Relaxed crystal structures

CuFeO3 (P212121), relaxed in r2SCAN+U+rVV10:
{"group": "P2_12_12_1", "cell": {"a": 5.025, "b": 5.273, "c": 7.661}, "sites": [["Cu", "4a", 0.2127, 0.0905, 0.184], ["Fe", "4a", 0.2082, 0.5193, 0.9962], ["O", "4a", 0.0201, 0.7266, 0.578], ["O", "4a", 0.1046, 0.4243, 0.2589], ["O", "4a", 0.1312, 0.1735, 0.5698]]}
